Relaxed structures from a DFT study of S on C's site at the Si core of the basal 90° Shockley partial in SiC (P63mc)

They can include metastable forms and reference structures, such as a clean host or a free molecule. Learned potentials proposed many of the starting structures, and made any amorphous part.

The defect in the dipole's cell (C447SSi448, charge +2), relaxed in r2SCAN:
896
Lattice="19.5527 -20.1928 -1.5565 17.7566 20.1928 1.5522 0 0 12.3107" pbc="T T T"
Si 8.973 -2.386 -0.185
C 8.889 -5.503 -0.063
C 17.584 -17.963 -0.012
Si 19.377 -17.34 -0.008
C 19.457 -15.448 -0.01
Si 15.944 -14.79 -0.009
Si 21.245 -14.825 -0.011
C 15.971 -12.902 -0.01
C 21.283 -12.922 -0.013
Si 14.207 -12.271 -0.01
Si 19.512 -12.289 -0.012
Si 24.852 -12.32 -0.02
C 14.204 -10.4 -0.012
C 19.519 -10.396 -0.012
C 24.863 -10.404 -0.015
Si 12.428 -9.788 -0.013
Si 17.739 -9.766 -0.011
Si 23.076 -9.772 -0.013
Si 28.438 -9.782 -0.017
C 12.41 -7.915 -0.019
C 17.717 -7.873 -0.01
C 23.063 -7.858 -0.011
C 28.447 -7.846 -0.011
Si 8.883 -7.352 -0.035
Si 14.167 -7.281 -0.012
Si 24.838 -7.252 -0.011
Si 19.482 -7.244 -0.01
Si 30.243 -7.219 -0.018
C 14.126 -5.405 -0.009
C 19.429 -5.352 -0.009
C 24.811 -5.319 -0.008
C 30.265 -5.287 -0.022
Si 10.642 -4.886 -0.019
Si 26.626 -4.911 0.018
Si 5.411 -4.811 -0.021
Si 15.867 -4.747 -0.007
Si 21.186 -4.712 -0.011
Si 32.097 -4.691 -0.012
C 10.652 -3.055 -0.009
C 5.493 -2.926 -0.019
C 15.768 -2.856 0
C 21.068 -2.81 -0.013
C 32.17 -2.782 -0.018
Si 13.981 -2.253 0.002
Si 3.794 -2.238 0.011
Si 19.239 -2.193 -0.007
Si 30.405 -2.089 -0.028
Si 24.305 -2.029 -0.011
C 13.78 -0.365 0.026
C 19.045 -0.309 -0.004
C 36.016 -0.302 -0.004
S 26.552 -2.669 0.118
C 4.058 -0.345 0.071
Si 5.935 0.243 0.123
Si 11.986 0.229 0.07
Si 27.178 0.537 0.38
Si 9.404 0.204 1.201
C 8.072 -3.027 1.362
Si 25.073 0.54 1.411
C 8.967 2.095 1.413
C 20.235 -17.979 1.534
C 22.121 -15.466 1.529
C 16.809 -15.43 1.529
Si 23.921 -14.855 1.522
Si 18.588 -14.807 1.528
C 13.327 -12.879 1.53
C 18.624 -12.911 1.527
C 23.953 -12.941 1.521
Si 16.857 -12.279 1.528
Si 22.177 -12.301 1.526
C 11.549 -10.409 1.527
C 16.859 -10.397 1.527
C 22.188 -10.398 1.528
C 27.541 -10.415 1.523
Si 9.772 -9.804 1.525
Si 15.082 -9.774 1.528
Si 20.404 -9.766 1.528
Si 25.759 -9.775 1.526
C 9.764 -7.942 1.512
C 15.06 -7.892 1.526
C 20.386 -7.864 1.529
C 25.762 -7.844 1.529
Si 11.527 -7.323 1.526
Si 16.818 -7.257 1.529
Si 22.157 -7.236 1.531
Si 27.56 -7.243 1.547
C 6.257 -5.455 1.516
C 11.507 -5.463 1.529
C 16.767 -5.371 1.531
C 22.112 -5.334 1.529
Si 8.03 -4.876 1.457
Si 13.237 -4.785 1.529
Si 18.516 -4.727 1.531
Si 23.875 -4.693 1.538
Si 29.407 -4.674 1.537
C 2.893 -2.87 1.542
C 13.164 -2.895 1.541
C 18.402 -2.832 1.534
C 23.736 -2.785 1.548
Si 6.374 -2.358 1.526
Si 11.392 -2.31 1.525
Si 16.596 -2.214 1.541
Si 21.874 -2.167 1.548
Si 33.136 -2.169 1.528
C 21.676 -0.286 1.531
C 33.366 -0.278 1.504
Si 19.871 0.337 1.542
Si 35.174 0.34 1.526
Si 29.962 0.425 1.538
C 14.379 2.179 1.55
C 19.718 2.225 1.542
Si 5.184 2.795 1.544
Si 10.751 2.756 1.515
Si 16.148 2.824 1.546
Si 21.457 2.878 1.544
Si 31.872 2.906 1.548
C 5.249 4.697 1.535
C 10.688 4.659 1.53
C 16.066 4.714 1.542
C 21.393 4.755 1.547
C 31.925 4.785 1.546
Si 7.057 5.302 1.508
Si 12.469 5.313 1.539
Si 17.835 5.358 1.543
C 7.078 7.227 1.526
C 12.445 7.225 1.54
C 17.798 7.252 1.543
C 23.119 7.284 1.548
C 28.426 7.324 1.544
Si 10.657 7.846 1.537
Si 16.013 7.87 1.543
Si 21.341 7.891 1.545
Si 26.651 7.92 1.55
C 10.661 9.767 1.541
C 16.009 9.765 1.544
C 21.33 9.766 1.543
C 26.644 9.778 1.539
Si 14.233 10.4 1.543
Si 19.56 10.398 1.544
Si 24.868 10.386 1.541
C 14.255 12.308 1.546
C 19.574 12.287 1.545
C 24.866 12.251 1.535
Si 16.047 12.928 1.547
Si 21.35 12.9 1.542
C 16.101 14.824 1.549
C 21.392 14.781 1.543
Si 17.9 15.45 1.55
C 27.57 -5.304 1.558
C 29.507 -2.765 1.553
C 11.153 -0.42 1.592
C 1.349 -0.316 1.552
C 16.385 -0.329 1.558
Si 3.157 0.303 1.568
Si 14.562 0.287 1.583
C 3.356 2.194 1.551
C 30.093 2.301 1.565
C 24.914 2.383 1.553
Si 26.666 3 1.609
C 26.666 4.847 1.576
Si 23.144 5.409 1.553
Si 28.428 5.464 1.551
C 18.011 17.347 1.556
Si 16.267 17.996 1.552
C 6.746 -0.522 1.758
C 28.185 -0.195 1.778
Si 27.857 -2.001 1.864
C 8.277 -0.526 2.471
Si 8.807 -2.357 2.905
Si 8.882 -7.338 3.046
C 8.878 -5.479 3.02
Si 10.616 -4.83 3.049
Si 24.67 -2.103 3.049
C 24.406 -0.234 2.999
C 30.835 -0.241 3.027
Si 7.942 2.716 2.971
C 7.955 4.641 3.026
C 17.58 -17.962 3.068
Si 19.373 -17.339 3.071
C 19.454 -15.447 3.068
Si 15.954 -14.777 3.069
Si 21.243 -14.824 3.067
C 15.978 -12.895 3.068
C 21.282 -12.921 3.065
Si 14.21 -12.273 3.07
Si 19.51 -12.289 3.067
Si 24.855 -12.32 3.058
C 14.206 -10.402 3.068
C 19.518 -10.396 3.067
C 24.866 -10.403 3.064
Si 12.431 -9.792 3.065
Si 17.738 -9.767 3.067
Si 23.082 -9.763 3.065
Si 28.438 -9.779 3.068
C 12.416 -7.925 3.06
C 17.716 -7.874 3.068
C 23.076 -7.845 3.066
C 28.45 -7.846 3.082
Si 14.169 -7.282 3.063
Si 19.481 -7.245 3.069
Si 24.856 -7.211 3.069
Si 30.245 -7.218 3.078
C 14.129 -5.406 3.064
C 19.428 -5.353 3.07
C 24.833 -5.283 3.065
C 30.269 -5.294 3.086
Si 5.412 -4.817 3.065
Si 15.867 -4.745 3.07
Si 21.186 -4.713 3.072
Si 32.105 -4.703 3.077
Si 26.626 -4.638 3.084
C 5.498 -2.94 3.073
C 10.574 -2.936 3.055
C 15.764 -2.852 3.078
C 21.059 -2.818 3.08
C 32.211 -2.806 3.086
C 26.591 -2.686 3.094
Si 3.789 -2.247 3.081
Si 13.972 -2.246 3.085
Si 19.238 -2.196 3.078
Si 30.474 -2.103 3.099
C 13.695 -0.365 3.139
C 3.975 -0.349 3.11
C 19.036 -0.313 3.074
C 36.007 -0.301 3.077
Si 5.768 0.24 3.146
Si 0.512 0.322 3.094
Si 17.234 0.315 3.086
Si 22.537 0.37 3.051
Si 32.584 0.37 3.059
C 6.07 2.131 3.067
C 11.661 2.121 3.086
C 17.066 2.206 3.082
C 22.352 2.25 3.08
C 32.718 2.26 3.081
Si 2.492 2.83 3.093
Si 13.45 2.783 3.089
Si 18.817 2.849 3.08
Si 24.068 2.935 3.104
Si 34.495 2.876 3.079
Si 29.286 3.015 3.101
C 13.377 4.681 3.08
C 18.739 4.733 3.082
C 24.031 4.801 3.102
C 29.303 4.858 3.086
Si 9.759 5.274 3.064
Si 15.155 5.336 3.082
Si 20.497 5.38 3.085
Si 31.075 5.444 3.085
Si 25.782 5.451 3.11
C 9.759 7.205 3.075
C 15.123 7.239 3.082
C 20.463 7.265 3.084
C 25.77 7.313 3.092
Si 7.979 7.852 3.069
Si 13.335 7.858 3.081
Si 18.683 7.881 3.082
Si 23.993 7.908 3.087
Si 29.311 7.923 3.084
C 13.334 9.767 3.083
C 18.673 9.766 3.082
C 23.984 9.771 3.081
Si 11.558 10.411 3.081
Si 16.901 10.399 3.083
Si 22.212 10.393 3.082
C 11.572 12.341 3.084
C 16.922 12.298 3.085
C 22.218 12.271 3.08
Si 13.375 12.947 3.084
Si 18.704 12.918 3.084
Si 23.991 12.87 3.074
C 18.757 14.808 3.087
C 13.417 14.851 3.085
Si 20.544 15.428 3.085
Si 15.233 15.466 3.088
C 15.337 17.366 3.088
Si 18.919 17.98 3.095
Si 11.816 0.22 3.187
C 27.531 2.392 3.159
Si 27.89 0.603 3.49
Si 8.339 0.213 4.293
C 8.058 -3.006 4.496
Si 29.99 0.553 4.488
C 8.796 2.082 4.503
C 20.234 -17.977 4.608
C 22.12 -15.464 4.604
C 16.807 -15.433 4.608
Si 23.92 -14.853 4.597
Si 18.587 -14.808 4.608
C 13.323 -12.887 4.608
C 18.623 -12.912 4.606
C 23.953 -12.94 4.597
Si 16.857 -12.279 4.608
Si 22.178 -12.298 4.602
C 11.55 -10.408 4.604
C 16.858 -10.396 4.607
C 22.19 -10.394 4.604
C 27.539 -10.415 4.6
Si 9.773 -9.806 4.6
Si 15.082 -9.773 4.606
Si 20.406 -9.763 4.605
Si 25.761 -9.763 4.602
C 9.765 -7.944 4.584
C 15.059 -7.89 4.604
C 20.391 -7.859 4.606
C 25.762 -7.831 4.606
Si 11.526 -7.321 4.59
Si 16.818 -7.256 4.607
Si 22.165 -7.227 4.607
Si 27.547 -7.193 4.615
C 6.258 -5.462 4.597
C 11.505 -5.457 4.582
C 16.767 -5.371 4.609
C 22.124 -5.324 4.606
C 27.54 -5.248 4.623
Si 8.021 -4.867 4.556
Si 13.243 -4.797 4.603
Si 18.516 -4.727 4.61
Si 23.897 -4.671 4.607
Si 29.349 -4.612 4.611
C 2.895 -2.865 4.621
C 13.178 -2.917 4.612
C 18.4 -2.834 4.614
C 23.809 -2.766 4.592
C 29.348 -2.627 4.606
Si 11.411 -2.363 4.625
Si 6.378 -2.299 4.609
Si 16.598 -2.215 4.617
Si 21.935 -2.168 4.603
Si 33.153 -2.172 4.616
C 1.364 -0.316 4.642
C 16.399 -0.33 4.624
C 21.688 -0.291 4.579
C 33.372 -0.28 4.611
Si 14.587 0.289 4.64
Si 19.88 0.333 4.602
Si 35.173 0.341 4.62
Si 25.114 0.396 4.603
C 3.37 2.189 4.635
C 14.395 2.181 4.623
C 19.717 2.222 4.616
C 24.959 2.287 4.634
C 30.149 2.399 4.628
Si 10.681 2.683 4.598
Si 5.205 2.78 4.628
Si 16.156 2.827 4.621
Si 21.456 2.871 4.619
Si 31.902 2.946 4.622
C 10.655 4.619 4.61
C 5.257 4.686 4.615
C 16.071 4.715 4.62
C 21.392 4.752 4.622
C 31.944 4.813 4.621
Si 7.064 5.289 4.588
Si 12.452 5.294 4.616
Si 17.838 5.359 4.621
Si 23.138 5.421 4.629
Si 28.427 5.456 4.635
C 7.08 7.219 4.604
C 12.437 7.215 4.618
C 17.8 7.253 4.621
C 23.115 7.291 4.625
C 28.426 7.319 4.625
Si 10.655 7.847 4.614
Si 16.015 7.871 4.62
Si 21.339 7.894 4.623
Si 26.651 7.919 4.628
C 10.661 9.768 4.618
C 16.009 9.766 4.621
C 21.328 9.768 4.621
C 26.644 9.776 4.617
Si 14.234 10.402 4.621
Si 19.559 10.398 4.622
Si 24.868 10.387 4.618
C 14.254 12.311 4.623
C 19.573 12.287 4.622
C 24.867 12.256 4.612
Si 16.047 12.929 4.624
Si 21.349 12.899 4.62
C 16.1 14.825 4.626
C 21.391 14.779 4.622
Si 17.9 15.451 4.627
C 18.01 17.35 4.633
Si 16.265 17.996 4.631
Si 27.387 -2.054 4.706
C 6.594 -0.402 4.688
Si 3.185 0.298 4.668
Si 26.666 2.988 4.684
C 26.662 4.84 4.654
C 11.022 -0.533 4.835
C 26.893 -0.23 4.807
C 9.481 -0.554 5.513
Si 8.973 -2.386 5.97
C 17.584 -17.963 6.144
Si 19.377 -17.341 6.148
C 19.457 -15.448 6.146
Si 15.943 -14.792 6.146
Si 21.245 -14.825 6.144
C 15.97 -12.903 6.145
C 21.283 -12.921 6.142
Si 14.207 -12.271 6.145
Si 19.512 -12.288 6.144
Si 24.853 -12.316 6.135
C 14.204 -10.4 6.144
C 19.519 -10.395 6.144
C 24.865 -10.399 6.14
Si 12.428 -9.788 6.143
Si 17.74 -9.765 6.145
Si 23.082 -9.76 6.142
Si 28.436 -9.771 6.138
C 12.41 -7.915 6.137
C 17.718 -7.872 6.145
C 23.075 -7.845 6.145
C 28.446 -7.836 6.145
Si 8.882 -7.351 6.121
Si 14.167 -7.281 6.143
Si 19.484 -7.242 6.145
Si 24.855 -7.206 6.145
Si 30.241 -7.213 6.137
C 8.889 -5.503 6.092
C 14.126 -5.405 6.146
C 19.432 -5.35 6.146
C 24.829 -5.286 6.149
C 30.266 -5.291 6.133
Si 10.642 -4.886 6.136
Si 5.411 -4.811 6.134
Si 15.867 -4.748 6.148
Si 21.192 -4.708 6.144
Si 32.093 -4.692 6.144
C 10.651 -3.055 6.146
C 5.493 -2.926 6.136
C 21.08 -2.811 6.141
C 32.175 -2.784 6.139
Si 19.252 -2.195 6.148
Si 30.397 -2.104 6.127
C 24.229 -0.26 6.102
C 30.654 -0.215 6.085
Si 22.481 0.356 6.128
Si 32.514 0.377 6.129
C 11.687 2.122 6.141
Si 7.953 2.721 6.09
C 7.958 4.644 6.125
Si 9.759 5.279 6.144
Si 7.978 7.854 6.147
Si 26.618 -4.628 6.183
C 15.765 -2.857 6.155
C 26.561 -2.69 6.247
Si 13.98 -2.253 6.158
Si 3.794 -2.238 6.166
Si 24.632 -2.111 6.164
C 13.78 -0.365 6.182
C 4.058 -0.345 6.227
C 19.05 -0.311 6.151
C 36.018 -0.303 6.152
Si 11.986 0.229 6.225
Si 0.508 0.324 6.169
Si 17.231 0.314 6.165
C 6.1 2.14 6.183
C 17.065 2.205 6.162
C 22.344 2.247 6.152
C 32.704 2.259 6.159
C 27.517 2.358 6.231
Si 2.489 2.833 6.168
Si 13.462 2.795 6.153
Si 18.819 2.845 6.159
Si 24.061 2.941 6.157
Si 34.49 2.872 6.16
Si 29.273 2.957 6.18
C 13.381 4.689 6.155
C 18.74 4.73 6.16
C 24.028 4.804 6.161
C 29.294 4.824 6.172
Si 15.158 5.339 6.157
Si 20.498 5.377 6.162
Si 31.067 5.431 6.162
Si 25.78 5.451 6.184
C 9.759 7.209 6.152
C 15.124 7.241 6.158
C 20.464 7.263 6.162
C 25.769 7.313 6.17
Si 13.336 7.857 6.156
Si 18.683 7.88 6.16
Si 23.993 7.907 6.165
Si 29.311 7.925 6.162
C 13.336 9.764 6.158
C 18.674 9.766 6.161
C 23.984 9.771 6.158
Si 11.56 10.407 6.159
Si 16.901 10.399 6.161
Si 22.212 10.393 6.159
C 11.58 12.328 6.164
C 16.921 12.298 6.162
C 22.218 12.271 6.158
Si 13.378 12.943 6.165
Si 18.704 12.919 6.162
Si 23.992 12.867 6.153
C 13.425 14.845 6.169
C 18.757 14.809 6.164
Si 20.544 15.431 6.163
Si 15.237 15.465 6.167
C 15.348 17.363 6.172
Si 18.921 17.981 6.175
Si 5.935 0.243 6.278
Si 27.167 0.549 6.534
Si 9.404 0.204 7.356
C 8.072 -3.027 7.518
Si 8.03 -4.876 7.612
Si 25.074 0.541 7.556
C 8.967 2.095 7.568
C 20.235 -17.979 7.689
C 22.121 -15.466 7.684
C 16.808 -15.431 7.684
Si 23.921 -14.855 7.676
Si 18.587 -14.807 7.683
C 13.327 -12.88 7.685
C 18.623 -12.911 7.682
C 23.953 -12.941 7.675
Si 16.857 -12.28 7.683
Si 22.178 -12.299 7.68
C 11.549 -10.409 7.683
C 16.858 -10.397 7.682
C 22.19 -10.395 7.681
C 27.54 -10.413 7.675
Si 9.772 -9.805 7.68
Si 15.082 -9.775 7.683
Si 20.405 -9.764 7.682
Si 25.76 -9.764 7.678
C 9.764 -7.942 7.667
C 15.06 -7.892 7.681
C 20.389 -7.862 7.684
C 25.763 -7.834 7.683
Si 11.527 -7.323 7.681
Si 16.819 -7.257 7.684
Si 22.161 -7.231 7.682
Si 27.551 -7.202 7.684
C 6.258 -5.456 7.671
C 11.507 -5.463 7.684
C 16.767 -5.371 7.686
C 22.115 -5.331 7.685
C 27.561 -5.274 7.698
Si 13.237 -4.786 7.684
Si 18.517 -4.727 7.684
Si 23.883 -4.68 7.681
Si 29.394 -4.662 7.683
C 2.893 -2.871 7.697
C 13.164 -2.895 7.696
C 18.401 -2.833 7.684
C 23.77 -2.783 7.686
C 29.465 -2.76 7.683
Si 6.374 -2.358 7.681
Si 11.392 -2.31 7.681
Si 16.596 -2.215 7.694
Si 21.923 -2.171 7.682
Si 33.136 -2.171 7.68
Si 27.677 -2.092 7.725
C 11.153 -0.42 7.747
C 1.349 -0.316 7.708
C 16.385 -0.33 7.711
C 21.686 -0.292 7.684
C 33.369 -0.28 7.659
Si 3.157 0.302 7.724
Si 14.562 0.286 7.737
Si 19.881 0.333 7.693
Si 35.174 0.339 7.682
Si 29.939 0.404 7.679
C 3.356 2.194 7.707
C 14.379 2.179 7.704
C 19.722 2.222 7.697
C 30.086 2.292 7.717
C 24.91 2.388 7.709
Si 5.184 2.795 7.699
Si 10.751 2.756 7.67
Si 16.148 2.824 7.7
Si 21.463 2.871 7.695
Si 31.866 2.9 7.701
C 5.25 4.697 7.69
C 10.688 4.66 7.686
C 16.066 4.714 7.697
C 21.395 4.751 7.701
C 31.923 4.782 7.7
C 26.665 4.851 7.731
Si 7.057 5.303 7.663
Si 12.469 5.314 7.694
Si 17.835 5.358 7.698
Si 23.144 5.408 7.708
Si 28.427 5.466 7.706
C 7.077 7.227 7.681
C 12.444 7.226 7.695
C 17.798 7.252 7.698
C 23.119 7.283 7.704
C 28.426 7.325 7.7
Si 10.656 7.848 7.692
Si 16.014 7.87 7.698
Si 21.341 7.891 7.701
Si 26.651 7.92 7.706
C 10.66 9.77 7.696
C 16.009 9.765 7.699
C 21.33 9.766 7.698
C 26.644 9.778 7.695
Si 14.234 10.399 7.699
Si 19.56 10.397 7.699
Si 24.867 10.386 7.696
C 14.256 12.307 7.702
C 19.574 12.287 7.7
C 24.866 12.251 7.691
Si 16.047 12.928 7.702
Si 21.35 12.9 7.698
C 16.102 14.823 7.705
C 21.392 14.781 7.698
Si 17.9 15.45 7.705
C 18.013 17.346 7.712
Si 16.271 17.996 7.709
Si 26.66 3.004 7.758
C 6.746 -0.522 7.913
C 28.162 -0.238 7.893
C 8.277 -0.526 8.627
Si 8.807 -2.357 9.061
Si 7.942 2.717 9.126
C 17.578 -17.963 9.223
Si 19.373 -17.34 9.225
C 19.454 -15.447 9.223
Si 15.953 -14.778 9.224
Si 21.243 -14.824 9.221
C 15.977 -12.896 9.223
C 21.281 -12.921 9.219
Si 14.209 -12.274 9.225
Si 19.51 -12.289 9.221
Si 24.854 -12.321 9.211
C 14.206 -10.403 9.223
C 19.518 -10.396 9.221
C 24.865 -10.404 9.216
Si 12.431 -9.792 9.221
Si 17.738 -9.767 9.222
Si 23.082 -9.764 9.219
Si 28.438 -9.779 9.214
C 12.416 -7.925 9.215
C 17.716 -7.874 9.223
C 23.074 -7.847 9.222
C 28.449 -7.846 9.219
Si 8.882 -7.338 9.201
Si 14.169 -7.282 9.218
Si 19.481 -7.245 9.222
Si 24.854 -7.213 9.219
Si 30.244 -7.217 9.227
C 8.878 -5.479 9.175
C 14.129 -5.406 9.219
C 19.427 -5.354 9.224
C 24.83 -5.288 9.222
C 30.267 -5.292 9.236
Si 5.412 -4.817 9.22
Si 10.616 -4.83 9.204
Si 15.867 -4.746 9.225
Si 21.185 -4.714 9.219
Si 32.102 -4.701 9.228
Si 26.62 -4.64 9.214
C 5.498 -2.94 9.228
C 10.574 -2.936 9.211
C 15.764 -2.852 9.231
C 21.056 -2.819 9.211
C 32.197 -2.805 9.231
C 26.576 -2.698 9.202
Si 3.789 -2.247 9.236
Si 13.972 -2.246 9.239
Si 19.237 -2.196 9.222
Si 24.668 -2.109 9.183
Si 30.451 -2.105 9.201
C 19.035 -0.314 9.224
C 36.006 -0.301 9.232
C 24.405 -0.237 9.154
C 30.828 -0.246 9.171
Si 0.512 0.322 9.25
Si 17.233 0.315 9.238
Si 22.537 0.369 9.201
Si 32.577 0.367 9.208
C 6.07 2.131 9.222
C 11.661 2.121 9.241
C 17.066 2.206 9.236
C 22.352 2.25 9.238
C 32.715 2.257 9.234
Si 2.492 2.83 9.248
Si 13.45 2.783 9.244
Si 18.817 2.849 9.232
Si 34.493 2.875 9.233
Si 29.285 3.012 9.25
C 7.955 4.641 9.181
C 13.377 4.682 9.235
C 18.739 4.733 9.236
C 29.302 4.856 9.24
Si 9.759 5.275 9.22
Si 15.155 5.336 9.237
Si 20.497 5.379 9.237
Si 31.074 5.442 9.239
C 9.759 7.206 9.23
C 15.123 7.239 9.237
C 20.463 7.265 9.238
C 25.77 7.312 9.249
Si 7.978 7.854 9.223
Si 13.335 7.858 9.236
Si 18.683 7.881 9.237
Si 23.994 7.907 9.243
Si 29.311 7.923 9.239
C 13.334 9.767 9.238
C 18.674 9.766 9.238
C 23.984 9.771 9.236
Si 11.558 10.412 9.235
Si 16.901 10.399 9.238
Si 22.212 10.393 9.237
C 11.573 12.341 9.238
C 16.922 12.297 9.24
C 22.218 12.271 9.236
Si 13.375 12.947 9.239
Si 18.704 12.918 9.24
Si 23.991 12.87 9.229
C 13.417 14.85 9.24
C 18.758 14.808 9.243
Si 20.544 15.428 9.24
Si 15.233 15.466 9.243
C 15.338 17.365 9.244
C 13.695 -0.365 9.294
C 3.975 -0.349 9.266
Si 5.768 0.24 9.301
Si 11.816 0.22 9.342
C 27.529 2.391 9.306
Si 24.067 2.936 9.256
C 24.031 4.801 9.259
Si 25.782 5.45 9.266
Si 18.919 17.98 9.251
Si 27.889 0.598 9.587
Si 8.339 0.213 10.448
Si 27.526 -1.977 10.613
Si 29.984 0.551 10.628
C 9.765 -7.944 10.74
Si 11.526 -7.321 10.745
C 11.505 -5.457 10.737
Si 8.021 -4.867 10.711
Si 23.884 -4.689 10.749
C 8.058 -3.006 10.651
C 23.763 -2.774 10.725
C 29.361 -2.626 10.744
Si 21.88 -2.165 10.736
C 21.674 -0.287 10.731
Si 25.113 0.397 10.739
C 8.796 2.082 10.658
Si 7.064 5.289 10.742
C 20.234 -17.977 10.763
C 22.12 -15.464 10.759
C 16.807 -15.432 10.763
Si 23.92 -14.853 10.751
Si 18.587 -14.808 10.763
C 13.323 -12.888 10.764
C 18.623 -12.912 10.761
C 23.953 -12.941 10.751
Si 16.857 -12.279 10.763
Si 22.177 -12.301 10.756
C 11.55 -10.409 10.76
C 16.858 -10.396 10.762
C 22.188 -10.398 10.757
C 27.54 -10.417 10.753
Si 9.773 -9.806 10.755
Si 15.082 -9.773 10.761
Si 20.404 -9.766 10.759
Si 25.759 -9.775 10.755
C 15.059 -7.89 10.76
C 20.387 -7.862 10.761
C 25.759 -7.844 10.759
Si 16.818 -7.256 10.761
Si 22.158 -7.234 10.759
Si 27.554 -7.236 10.752
C 6.258 -5.462 10.753
C 16.766 -5.371 10.764
C 22.117 -5.33 10.762
C 27.545 -5.281 10.76
Si 13.244 -4.797 10.758
Si 18.515 -4.727 10.763
Si 29.357 -4.626 10.758
C 2.895 -2.865 10.777
C 13.178 -2.917 10.768
C 18.401 -2.833 10.765
Si 11.411 -2.363 10.781
Si 6.378 -2.299 10.764
Si 16.597 -2.215 10.77
Si 33.144 -2.171 10.763
C 6.595 -0.402 10.843
C 1.364 -0.317 10.797
C 16.398 -0.329 10.778
C 33.366 -0.28 10.764
Si 3.185 0.298 10.823
Si 14.587 0.289 10.795
Si 19.867 0.337 10.753
Si 35.17 0.341 10.774
C 3.37 2.189 10.79
C 14.395 2.182 10.778
C 19.713 2.225 10.771
C 24.961 2.282 10.791
C 30.145 2.395 10.779
Si 10.682 2.683 10.753
Si 5.205 2.78 10.783
Si 16.155 2.827 10.775
Si 21.451 2.878 10.769
Si 31.9 2.944 10.775
Si 26.671 2.98 10.837
C 10.655 4.619 10.765
C 5.257 4.686 10.77
C 16.071 4.716 10.775
C 21.391 4.756 10.776
C 26.664 4.833 10.81
C 31.943 4.811 10.776
Si 12.452 5.294 10.771
Si 17.837 5.36 10.775
Si 23.138 5.421 10.784
Si 28.428 5.453 10.79
C 7.08 7.219 10.758
C 12.437 7.215 10.773
C 17.8 7.253 10.776
C 23.115 7.291 10.781
C 28.426 7.317 10.781
Si 10.655 7.847 10.769
Si 16.015 7.871 10.775
Si 21.339 7.894 10.778
Si 26.652 7.919 10.784
C 10.661 9.768 10.773
C 16.009 9.766 10.776
C 21.328 9.768 10.776
C 26.644 9.775 10.773
Si 14.234 10.402 10.776
Si 19.559 10.398 10.777
Si 24.869 10.387 10.773
C 14.254 12.311 10.778
C 19.573 12.287 10.778
C 24.867 12.255 10.768
Si 16.047 12.929 10.779
Si 21.349 12.899 10.776
C 16.1 14.825 10.781
C 21.391 14.779 10.777
Si 17.9 15.451 10.782
C 18.009 17.35 10.789
Si 16.264 17.996 10.786
C 26.905 -0.232 10.946
C 11.022 -0.533 10.991
C 9.481 -0.554 11.668
C 30.643 -0.207 12.241
Si 7.953 2.72 12.245
C 24.194 -0.218 12.252
Si 0.507 0.324 12.324
Si 17.227 0.315 12.321
Si 22.439 0.388 12.282
Si 32.514 0.38 12.283
C 6.1 2.14 12.339
C 11.687 2.122 12.297
C 17.063 2.206 12.318
C 22.335 2.263 12.308
C 32.703 2.261 12.313
Si 2.489 2.833 12.323
Si 13.462 2.795 12.308
Si 18.816 2.847 12.314
Si 24.062 2.941 12.312
Si 34.49 2.872 12.315
Si 29.277 2.954 12.335
C 7.958 4.644 12.28
C 13.382 4.688 12.31
C 18.739 4.732 12.315
C 24.028 4.803 12.316
C 29.294 4.82 12.327
Si 9.76 5.278 12.299
Si 15.158 5.339 12.312
Si 20.496 5.379 12.317
Si 25.782 5.448 12.34
Si 31.067 5.43 12.317
C 9.76 7.208 12.307
C 15.125 7.241 12.313
C 20.463 7.264 12.317
C 25.769 7.31 12.325
Si 7.979 7.852 12.3
Si 13.336 7.857 12.311
Si 18.682 7.881 12.316
Si 23.993 7.907 12.32
Si 29.311 7.924 12.317
C 13.336 9.764 12.313
C 18.673 9.766 12.316
C 23.984 9.771 12.314
Si 11.56 10.406 12.313
Si 16.901 10.399 12.316
Si 22.212 10.392 12.315
C 11.578 12.33 12.317
C 16.921 12.298 12.318
C 22.218 12.27 12.313
Si 13.377 12.944 12.319
Si 18.704 12.919 12.317
Si 23.992 12.867 12.308
C 13.422 14.847 12.322
C 18.757 14.809 12.32
Si 20.544 15.431 12.319
Si 15.236 15.465 12.322
C 15.342 17.364 12.325
Si 18.92 17.981 12.331
C 27.521 2.345 12.39
